Relaxed structures from a DFT study of O on C's site next to a vacancy of Si in SiC (F-43m); 3C polytype

They can include metastable forms, forms that only their symmetry keeps from distorting, and reference structures, such as a clean host or a free molecule. Many lattices were held, and may come from another functional. Learned potentials proposed many of the starting structures, and made any amorphous part.

A supercell with the defect (107 C, 1 O and 107 Si atoms, net moment 2 μB), relaxed in HSE06:
215
Lattice="0 13.0701 0 -13.0701 0 0 0 0 13.0701" pbc="T T T"
Si -13.068 0.002 0
Si -4.356 0.005 0.002
Si -2.179 2.182 -0.001
Si -6.533 6.537 0.003
Si -2.17 6.535 0.007
Si -13.066 8.713 0.002
Si -4.351 8.719 0.017
Si -10.888 10.891 -0.001
Si -6.535 10.9 0.007
Si -2.174 10.896 0.004
C -11.98 1.09 1.088
C -7.623 1.087 1.088
C -3.267 1.092 1.089
C -9.802 3.269 1.085
C -5.446 3.277 1.08
C -1.09 3.27 1.088
C -11.983 5.448 1.088
C -7.621 5.449 1.083
C -3.269 5.449 1.087
C -9.794 7.624 1.08
C -5.444 7.627 1.091
C -1.089 7.628 1.089
C -11.978 9.803 1.089
C -7.621 9.801 1.087
C -3.263 9.807 1.093
C -9.8 11.98 1.088
C -5.442 11.981 1.089
C -1.087 11.983 1.091
Si -10.891 -0.001 2.178
Si -6.535 0 2.177
Si -2.178 0.002 2.18
Si -8.714 2.178 2.174
Si -4.357 2.183 2.177
Si -0.001 2.179 2.178
Si -10.893 4.356 2.174
Si -6.536 4.358 2.178
Si -2.18 4.357 2.179
Si -8.712 6.534 2.178
Si -4.357 6.534 2.184
Si -0.001 6.535 2.177
Si -10.887 8.713 2.177
Si -6.536 8.713 2.184
Si -2.176 8.714 2.183
Si -13.068 10.892 2.18
Si -8.713 10.89 2.179
Si -4.356 10.894 2.183
C -9.803 1.087 3.265
C -5.446 1.085 3.263
C -1.09 1.09 3.268
C -11.983 3.267 3.265
C -7.626 3.265 3.261
C -3.269 3.27 3.267
C -9.805 5.444 3.261
C -5.447 5.446 3.267
C -1.091 5.447 3.265
C -11.985 7.624 3.263
C -7.624 7.623 3.267
C -3.267 7.626 3.267
C -9.8 9.801 3.267
C -5.444 9.804 3.267
C -1.089 9.803 3.27
C -11.98 11.98 3.268
C -7.623 11.98 3.265
C -3.267 11.981 3.27
Si -4.357 -0.001 4.361
Si 0 0 4.357
Si -10.894 2.176 4.355
Si -6.537 2.175 4.352
Si -2.181 2.18 4.358
Si -8.715 4.354 4.354
Si -4.362 4.357 4.364
Si -0.004 4.356 4.355
Si -10.895 6.533 4.352
Si -6.539 6.531 4.362
Si -2.181 6.534 4.357
Si -8.713 8.708 4.364
Si -4.361 8.709 4.358
Si -0.001 8.713 4.361
Si -10.89 10.889 4.358
Si -6.536 10.89 4.357
Si -2.179 10.892 4.36
Si -8.714 13.067 4.355
C -11.983 1.087 5.445
C -7.626 1.083 5.443
C -3.269 1.09 5.448
C -9.807 3.263 5.441
C -5.453 3.258 5.435
C -1.093 3.269 5.446
C -11.987 5.444 5.443
C -7.632 5.438 5.437
C -3.265 5.453 5.443
C -9.813 7.617 5.435
C -5.445 7.625 5.442
C -11.98 9.801 5.448
C -7.617 9.805 5.443
C -9.802 11.977 5.446
C -1.091 11.98 5.447
C -1.098 7.624 5.454
C -3.271 9.799 5.451
C -5.446 11.972 5.454
Si -6.536 0 6.536
Si -2.179 0.001 6.535
Si -8.716 2.176 6.533
Si -4.361 2.186 6.535
Si -0.003 2.177 6.534
Si -10.895 4.354 6.533
Si -6.546 4.362 6.54
Si -2.188 4.358 6.536
Si -8.708 6.524 6.54
Si -4.388 6.529 6.546
Si 0 6.534 6.536
Si -10.884 8.709 6.535
Si -6.541 8.682 6.545
Si -2.187 8.715 6.544
Si -8.712 10.882 6.536
Si -4.355 10.883 6.544
Si 0.001 10.891 6.535
Si -10.893 13.067 6.534
C -5.383 5.361 7.54
C -7.71 7.689 7.538
C -9.805 1.083 7.622
C -5.447 1.089 7.624
C -1.091 1.087 7.626
C -11.987 3.265 7.622
C -7.632 3.259 7.616
C -3.265 3.266 7.631
C -9.811 5.438 7.616
C -1.095 5.449 7.627
C -11.981 7.624 7.624
C -9.804 9.805 7.631
C -1.092 9.801 7.628
C -11.983 11.98 7.626
C -7.621 11.975 7.627
C -3.269 11.978 7.628
C -3.297 7.621 7.657
C -5.449 9.774 7.657
Si -8.712 0 8.713
Si -4.357 0.005 8.713
Si 0 0 8.712
Si -10.896 2.174 8.711
Si -6.539 2.183 8.709
Si -2.181 2.18 8.712
Si -8.708 4.362 8.701
Si -4.388 4.368 8.707
Si 0 4.358 8.713
Si -10.887 6.531 8.709
Si -2.176 6.538 8.716
Si -13.065 8.713 8.713
Si -8.703 8.682 8.708
Si -4.325 8.745 8.719
Si -10.891 10.89 8.712
Si -6.532 10.894 8.716
Si -2.17 10.9 8.712
C -11.984 1.086 9.802
C -7.624 1.089 9.801
C -3.266 1.089 9.804
C -9.812 3.258 9.795
C -5.445 3.263 9.804
C -1.098 3.277 9.802
C -11.981 5.446 9.801
C -3.297 5.479 9.799
C -9.807 7.626 9.804
C -1.088 7.626 9.804
C -11.981 9.804 9.804
C -7.591 9.774 9.799
C -3.262 9.808 9.813
C -9.793 11.972 9.802
C -5.444 11.982 9.804
C -1.089 11.981 9.806
C -7.712 5.358 9.868
O -5.266 7.805 9.982
Si -10.887 -0.001 10.891
Si -6.535 0.005 10.892
Si -2.176 0.005 10.892
Si -8.713 2.186 10.886
Si -4.36 2.18 10.888
Si -0.001 2.183 10.891
Si -10.884 4.357 10.886
Si -6.541 4.367 10.861
Si -2.187 4.366 10.893
Si -13.065 6.535 10.892
Si -8.703 6.529 10.861
Si -4.325 6.542 10.923
Si -10.89 8.71 10.888
Si -6.528 8.745 10.923
Si -2.161 8.719 10.897
Si -13.065 10.894 10.892
Si -8.704 10.883 10.893
Si -4.351 10.909 10.897
C -9.8 1.09 11.979
C -5.444 1.089 11.981
C -1.089 1.092 11.981
C -11.98 3.27 11.979
C -7.617 3.265 11.983
C -3.271 3.273 11.977
C -1.092 5.45 11.979
C -9.805 5.453 11.983
C -5.449 5.479 11.952
C -11.981 7.626 11.981
C -7.591 7.622 11.952
C -3.262 7.635 11.985
C -9.797 9.799 11.977
C -5.435 9.808 11.986
C -1.085 9.807 11.985
C -11.978 11.981 11.981
C -7.62 11.978 11.979
C -3.263 11.985 11.985
Si -8.713 0.001 13.068
Si -10.89 2.18 13.067
Si -6.536 2.179 13.068
Si -8.712 4.358 13.061
Si -4.355 4.365 13.061
Si 0.001 4.357 13.068
Si -10.891 6.534 13.068
Si -8.705 8.715 13.062

A supercell with the defect (107 C, 1 O and 107 Si atoms), relaxed in HSE06:
215
Lattice="0 13.0701 0 -13.0701 0 0 0 0 13.0701" pbc="T T T"
Si -13.069 0.002 0
Si -8.712 0.001 -0.001
Si -4.355 0.004 0.001
Si -6.534 2.175 0
Si -10.895 6.534 0.001
Si -6.531 6.536 0.004
Si -2.171 6.533 0.005
Si -13.067 8.713 0.001
Si -4.35 8.718 0.016
Si -10.889 10.892 0
Si -6.534 10.901 0.008
Si -2.175 10.895 0.003
C -11.98 1.089 1.088
C -7.622 1.086 1.088
C -3.266 1.092 1.088
C -9.802 3.267 1.085
C -5.445 3.276 1.08
C -1.09 3.269 1.087
C -11.984 5.446 1.088
C -7.621 5.448 1.083
C -3.269 5.449 1.086
C -9.793 7.624 1.08
C -5.443 7.625 1.09
C -1.089 7.627 1.088
C -11.978 9.803 1.088
C -7.62 9.802 1.087
C -3.263 9.806 1.093
C -9.801 11.979 1.088
C -5.441 11.981 1.089
C -1.087 11.982 1.09
Si -10.891 -0.001 2.178
Si -6.534 0 2.177
Si -2.178 0.002 2.18
Si -8.713 2.177 2.175
Si -4.355 2.182 2.178
Si -0.001 2.179 2.178
Si -10.893 4.355 2.175
Si -6.534 4.357 2.179
Si -2.18 4.356 2.18
Si -8.711 6.534 2.178
Si -4.356 6.533 2.185
Si -0.002 6.533 2.177
Si -10.888 8.713 2.177
Si -6.534 8.713 2.184
Si -2.177 8.713 2.183
Si -13.068 10.891 2.18
Si -8.713 10.891 2.179
Si -4.355 10.893 2.183
C -9.802 1.087 3.265
C -5.445 1.085 3.262
C -1.09 1.089 3.267
C -11.982 3.267 3.265
C -7.624 3.264 3.26
C -3.269 3.27 3.267
C -9.804 5.443 3.261
C -5.446 5.445 3.267
C -1.09 5.447 3.264
C -11.985 7.624 3.262
C -7.624 7.623 3.266
C -3.265 7.625 3.266
C -9.801 9.801 3.266
C -5.442 9.802 3.267
C -1.089 9.802 3.269
C -11.98 11.98 3.267
C -7.622 11.98 3.264
C -3.266 11.98 3.27
Si -10.897 6.531 4.349
Si -4.355 0 4.36
Si -0.001 -0.001 4.357
Si -10.893 2.176 4.354
Si -6.532 2.177 4.355
Si -2.181 2.18 4.358
Si -8.71 4.353 4.355
Si -4.36 4.357 4.369
Si -0.005 4.355 4.355
Si -6.537 6.53 4.363
Si -2.183 6.53 4.36
Si -8.712 8.709 4.359
Si -4.359 8.704 4.36
Si -0.002 8.712 4.36
Si -10.891 10.889 4.357
Si -6.534 10.891 4.354
Si -2.179 10.89 4.36
Si -8.713 13.068 4.355
C -11.982 1.087 5.444
C -7.624 1.082 5.442
C -3.269 1.089 5.447
C -9.805 3.263 5.441
C -5.455 3.258 5.436
C -1.093 3.268 5.446
C -11.986 5.444 5.442
C -7.628 5.437 5.437
C -3.265 5.456 5.443
C -9.814 7.619 5.432
C -5.443 7.622 5.442
C -11.981 9.801 5.447
C -7.619 9.808 5.439
C -9.802 11.977 5.445
C -1.09 11.979 5.447
C -1.097 7.623 5.453
C -3.27 9.797 5.45
C -5.445 11.971 5.454
Si -6.534 0.001 6.536
Si -2.179 0.002 6.534
Si -8.711 2.177 6.532
Si -4.36 2.191 6.535
Si -0.005 2.177 6.533
Si -10.895 4.352 6.53
Si -2.193 4.358 6.536
Si -8.714 6.513 6.523
Si -0.002 6.533 6.536
Si -10.888 8.709 6.533
Si -6.53 8.693 6.528
Si -2.189 8.71 6.544
Si -8.711 10.886 6.534
Si -4.352 10.882 6.542
Si 0 10.89 6.534
Si -10.893 13.068 6.533
Si -6.519 4.384 6.561
Si -4.407 6.504 6.568
C -7.743 7.725 7.507
C -9.804 1.083 7.621
C -5.446 1.089 7.624
C -1.089 1.086 7.626
C -11.986 3.264 7.622
C -7.627 3.259 7.615
C -3.265 3.265 7.634
C -9.808 5.438 7.616
C -5.424 5.406 7.583
C -1.095 5.448 7.626
C -11.979 7.623 7.624
C -9.807 9.809 7.628
C -1.091 9.8 7.626
C -11.983 11.98 7.625
C -7.621 11.974 7.626
C -3.269 11.978 7.627
C -3.295 7.618 7.655
C -5.449 9.771 7.656
Si -8.711 0 8.712
Si -4.356 0.006 8.711
Si -0.002 -0.001 8.711
Si -10.897 2.171 8.709
Si -6.537 2.184 8.708
Si -2.183 2.182 8.708
Si -8.715 4.345 8.691
Si -4.407 4.391 8.682
Si -0.002 4.357 8.711
Si -10.888 6.53 8.708
Si -2.178 6.536 8.715
Si -13.066 8.713 8.712
Si -8.716 8.701 8.717
Si -4.324 8.738 8.716
Si -10.894 10.893 8.712
Si -6.531 10.895 8.715
Si -2.171 10.898 8.711
C -11.985 1.084 9.802
C -7.623 1.088 9.801
C -3.265 1.088 9.803
C -9.814 3.255 9.797
C -5.443 3.264 9.8
C -1.097 3.275 9.801
C -11.98 5.446 9.801
C -3.295 5.477 9.796
C -9.806 7.626 9.805
C -1.087 7.626 9.804
C -11.981 9.804 9.804
C -7.591 9.775 9.801
C -3.264 9.805 9.811
C -9.793 11.972 9.802
C -5.443 11.982 9.803
C -1.089 11.98 9.805
C -7.747 5.326 9.907
O -5.276 7.806 9.983
Si -10.888 -0.001 10.891
Si -6.534 0.005 10.891
Si -2.177 0.004 10.891
Si -8.713 2.181 10.887
Si -4.359 2.181 10.883
Si -0.002 2.182 10.89
Si -6.529 4.35 10.872
Si -10.888 4.355 10.887
Si -2.189 4.366 10.888
Si -13.066 6.534 10.891
Si -8.718 6.538 10.88
Si -4.324 6.538 10.916
Si -10.894 8.712 10.891
Si -6.525 8.748 10.926
Si -2.162 8.717 10.896
Si -13.067 10.894 10.892
Si -8.705 10.886 10.896
Si -4.35 10.908 10.896
C -5.449 5.478 11.95
C -9.801 1.088 11.979
C -5.442 1.089 11.98
C -1.089 1.092 11.98
C -11.981 3.269 11.979
C -7.619 3.261 11.986
C -3.27 3.272 11.975
C -9.808 5.45 11.987
C -1.092 5.448 11.978
C -11.981 7.626 11.982
C -7.591 7.623 11.953
C -3.264 7.634 11.983
C -9.797 9.8 11.978
C -5.434 9.809 11.987
C -1.086 9.806 11.984
C -11.978 11.98 11.98
C -7.62 11.979 11.979
C -3.263 11.984 11.984
Si -10.891 2.179 13.067
Si -2.179 2.182 13.068
Si -8.712 4.356 13.065
Si -4.352 4.364 13.061
Si 0 4.357 13.068
Si -8.705 8.718 13.064
